Relaxed point defects in MgGeP2 (I-42d)

Each is one defect in a periodic cell, named by the atoms that it adds and removes. Nearby atoms may have rearranged, and its site needn't be the most stable one. Unless it was free, the lattice is the bulk crystal's, which may come from another functional.

Mg in place of one P atom (Ge12Mg13P23, charge +4, atomic moments summing to 0.4 μB), relaxed in r2SCAN:
48
Lattice="2.8826 -8.6478 -5.3083 2.8826 8.6478 -5.3083 8.6478 -2.8826 5.3083" pbc="T T T"
Mg 5.81 -2.941 -8.001
Mg 5.603 3.05 -7.814
Ge 8.857 -0.33 -7.529
P 4.211 -4.447 -6.716
P 4.385 1.227 -6.657
P 7.152 -1.36 -6.537
Ge 5.748 -5.555 -5.485
Mg 2.914 2.858 -5.355
Ge 5.777 5.697 -5.287
Mg 8.705 -2.944 -5.164
Ge 5.774 0.023 -5.238
Ge 11.586 0.036 -5.208
Mg 8.637 2.905 -5.222
P 6.956 -4.385 -3.952
P 4.484 -1.467 -4.045
P 4.515 4.273 -3.991
P 12.739 -4.412 -3.865
P 10.313 -1.416 -3.946
P 7.085 1.403 -3.918
Mg 2.878 0.03 -2.892
Mg 8.643 -5.803 -2.679
Ge 5.74 -2.848 -2.685
Ge 5.855 2.909 -2.685
Ge 11.518 -2.885 -2.621
Mg 8.739 0.015 -2.592
Mg 8.654 5.803 -2.598
P 10.005 -4.115 -1.372
P 7.191 -1.603 -1.393
P 4.245 1.666 -1.413
P 10.09 -9.834 -1.308
P 4.372 -4.141 -1.313
P 1.545 -1.52 -1.269
P 10.159 1.681 -1.283
P 7.208 4.161 -1.288
P 7.211 -7.362 -1.232
Mg 11.106 5.499 -0.22
Mg 11.478 -5.675 -0.091
Mg 5.84 0.058 -0.127
Ge 8.592 -2.852 -0.042
Ge 8.634 2.858 0.02
Mg 2.699 0.346 0.182
P 9.884 -1.417 1.235
P 9.945 -7.078 1.339
P 4.164 -1.386 1.312
P 7.332 1.43 1.292
P 7.352 -4.248 1.351
Ge 8.623 -0.017 2.56
Ge 8.618 -5.668 2.66

Mg in place of one P atom (Ge12Mg13P23, charge -2, atomic moments summing to 0.3 μB), loosely relaxed in r2SCAN:
48
Lattice="2.8826 -8.6478 -5.3083 2.8826 8.6478 -5.3083 8.6478 -2.8826 5.3083" pbc="T T T"
Ge 8.257 -0.181 -8.179
Mg 5.777 -2.829 -8.148
Mg 5.471 2.895 -7.896
P 4.26 -4.397 -6.916
P 4.259 1.147 -6.571
P 7.152 -1.452 -6.542
Ge 5.478 -5.866 -5.595
Ge 5.751 -0.108 -5.283
Mg 8.72 2.759 -5.268
Mg 8.711 -2.927 -5.246
Mg 3.416 -8.178 -4.84
P 6.935 -4.42 -4.151
P 12.846 -4.19 -4.123
P 4.542 4.315 -4.066
P 4.406 -1.503 -3.973
P 10.322 -1.411 -3.988
P 7.048 1.364 -3.992
Mg 5.426 -6.179 -2.995
Mg 8.538 -5.894 -2.72
Ge 5.724 -2.987 -2.734
Ge 11.497 -2.945 -2.699
Mg 2.802 -0.008 -2.69
Ge 5.779 2.865 -2.723
Mg 8.674 -0.038 -2.645
Mg 8.743 5.8 -2.526
P 7.009 -7.56 -1.478
P 4.281 1.644 -1.457
P 4.352 -4.335 -1.358
P 9.988 -4.237 -1.415
P 7.139 -1.673 -1.39
P 10.106 1.648 -1.334
P 7.212 4.133 -1.349
P 10.352 -10.044 -1.157
P 1.407 -1.421 -1.104
Ge 8.765 -8.6 -0.061
Mg 11.501 -5.805 -0.082
Ge 8.595 -2.928 -0.058
Mg 5.633 -0.029 -0.08
Ge 2.953 -2.858 -0.047
Mg 11.523 -0.001 -0.011
Ge 8.659 2.894 -0.004
P 9.875 -1.452 1.221
P 7.306 1.4 1.226
P 7.341 -4.315 1.334
P 9.907 -7.051 1.415
P 4.177 -1.492 1.405
Ge 8.567 -0.051 2.578
Ge 8.683 -5.611 2.758

Mg in place of one Ge atom (Ge11Mg13P24, charge -2), loosely relaxed in r2SCAN:
48
Lattice="2.8826 -8.6478 -5.3083 2.8826 8.6478 -5.3083 8.6478 -2.8826 5.3083" pbc="T T T"
Mg 5.753 -0.011 -10.569
Mg 5.804 -2.862 -7.995
Mg 5.718 2.85 -7.965
P 7.277 -1.297 -6.767
P 4.325 -4.486 -6.657
P 4.207 1.339 -6.699
Ge 5.764 -5.769 -5.325
Mg 2.888 -2.869 -5.301
Mg 8.566 -2.833 -5.345
Mg 5.76 0.002 -5.316
Ge 11.498 0.014 -5.313
Mg 2.898 2.873 -5.298
Ge 5.792 5.725 -5.304
Mg 8.657 2.815 -5.232
P 4.516 -7.217 -3.991
P 7.023 -4.331 -3.988
P 10.172 -1.406 -4.029
P 4.521 4.305 -3.977
P 12.76 -4.289 -3.932
P 4.44 -1.55 -3.908
P 7.097 1.487 -3.862
Ge 5.813 -8.714 -2.714
Mg 8.651 -5.763 -2.683
Ge 11.463 -2.787 -2.667
Ge 5.694 -2.951 -2.641
Mg 2.911 -0.059 -2.644
Mg 8.649 0.041 -2.604
Ge 5.846 2.916 -2.638
Ge 11.543 2.875 -2.629
Mg 8.645 5.769 -2.644
P 7.213 -7.379 -1.371
P 7.216 -1.676 -1.356
P 4.331 1.648 -1.359
P 10.091 -9.912 -1.305
P 4.329 -4.25 -1.276
P 10.081 -4.151 -1.342
P 1.439 -1.625 -1.276
P 10.111 1.634 -1.257
P 7.195 4.216 -1.252
Mg 5.801 0.006 -0.111
Ge 8.644 -2.906 0.006
Ge 8.651 2.926 0.015
P 4.241 -1.442 1.239
P 9.911 -7.19 1.302
P 9.927 -1.466 1.345
P 7.378 1.428 1.296
P 7.38 -4.336 1.354
Ge 8.651 -0.011 2.647

Mg in place of one Ge atom (Ge11Mg13P24, charge -1, atomic moments summing to 0.5 μB), relaxed in r2SCAN:
48
Lattice="2.8826 -8.6478 -5.3083 2.8826 8.6478 -5.3083 8.6478 -2.8826 5.3083" pbc="T T T"
Mg 5.757 -0.01 -10.579
Mg 5.772 -2.882 -8.003
P 7.259 -1.285 -6.802
P 4.209 1.356 -6.756
P 4.32 -4.492 -6.653
Ge 5.773 -5.764 -5.329
Mg 2.885 -2.888 -5.292
Mg 8.554 -2.826 -5.337
Mg 5.765 -0.005 -5.279
Ge 11.504 0.002 -5.313
Mg 2.882 2.863 -5.268
Ge 5.797 5.728 -5.3
Mg 8.687 2.831 -5.244
P 4.533 -7.228 -4.012
P 7.024 -4.323 -3.991
P 10.164 -1.392 -4.019
P 4.527 4.301 -3.979
P 12.765 -4.292 -3.948
P 4.42 -1.546 -3.906
P 7.087 1.533 -3.885
Ge 5.83 -8.709 -2.733
Mg 2.901 -5.796 -2.686
Mg 8.646 -5.764 -2.682
Ge 11.451 -2.827 -2.684
Ge 5.703 -2.942 -2.644
Mg 2.902 -0.06 -2.622
Mg 8.634 0.045 -2.609
Ge 5.837 2.932 -2.61
Ge 11.543 2.872 -2.62
Mg 8.655 5.764 -2.638
P 7.215 -7.387 -1.367
P 7.215 -1.67 -1.36
P 4.336 1.65 -1.354
P 10.094 -9.914 -1.305
P 4.335 -4.238 -1.281
P 10.078 -4.154 -1.331
P 1.436 -1.638 -1.266
P 10.094 1.633 -1.264
P 7.198 4.226 -1.242
Mg 5.802 0.007 -0.102
Ge 8.646 -2.899 0.011
Ge 8.638 2.921 0.027
P 4.253 -1.455 1.242
P 9.903 -7.206 1.321
P 7.37 1.427 1.306
P 7.389 -4.333 1.355
P 9.925 -1.474 1.36
Ge 8.646 -0.01 2.648

Ge in place of one Mg atom (Ge13Mg11P24, charge +2), loosely relaxed in r2SCAN:
48
Lattice="2.8826 -8.6478 -5.3083 2.8826 8.6478 -5.3083 8.6478 -2.8826 5.3083" pbc="T T T"
Mg 5.799 -2.899 -7.908
Ge 8.617 -0.084 -7.934
Mg 5.707 2.918 -7.942
P 4.301 -4.522 -6.64
P 7.199 -1.301 -6.56
P 4.345 1.279 -6.611
Ge 5.732 -5.801 -5.351
Ge 5.76 0.005 -5.276
Ge 11.514 -0.02 -5.26
Mg 2.905 2.91 -5.321
Mg 8.604 -2.958 -5.231
Ge 5.739 5.798 -5.246
P 4.376 -7.284 -3.999
P 12.916 -4.257 -4.009
P 4.472 -1.453 -3.993
P 10.252 -1.464 -3.977
P 7.045 1.457 -3.984
P 4.484 4.337 -3.955
P 6.95 -4.419 -3.92
Mg 8.663 -5.79 -2.663
Ge 5.729 -2.876 -2.656
Ge 11.565 -2.825 -2.65
Mg 2.91 0.039 -2.69
Mg 8.638 0.004 -2.669
Ge 5.778 2.886 -2.657
Mg 8.626 5.714 -2.684
P 7.224 -7.425 -1.361
P 10.12 -4.157 -1.386
P 7.202 -1.617 -1.356
P 10.107 1.619 -1.353
P 10.154 -10.01 -1.295
P 4.251 -4.092 -1.331
P 1.365 -1.504 -1.305
P 4.334 1.612 -1.329
P 7.2 4.153 -1.299
Mg 5.744 -5.763 -0.055
Ge 8.669 -2.876 -0.064
Mg 11.52 -5.764 -0.026
Mg 5.805 0.028 -0.012
Ge 8.691 2.886 -0.048
Ge 11.527 5.761 -0.003
P 7.364 -4.301 1.248
P 9.91 -7.171 1.326
P 9.954 -1.456 1.268
P 4.169 -1.413 1.33
P 7.439 1.46 1.343
Ge 8.578 -5.726 2.609
Ge 8.716 -0.045 2.612
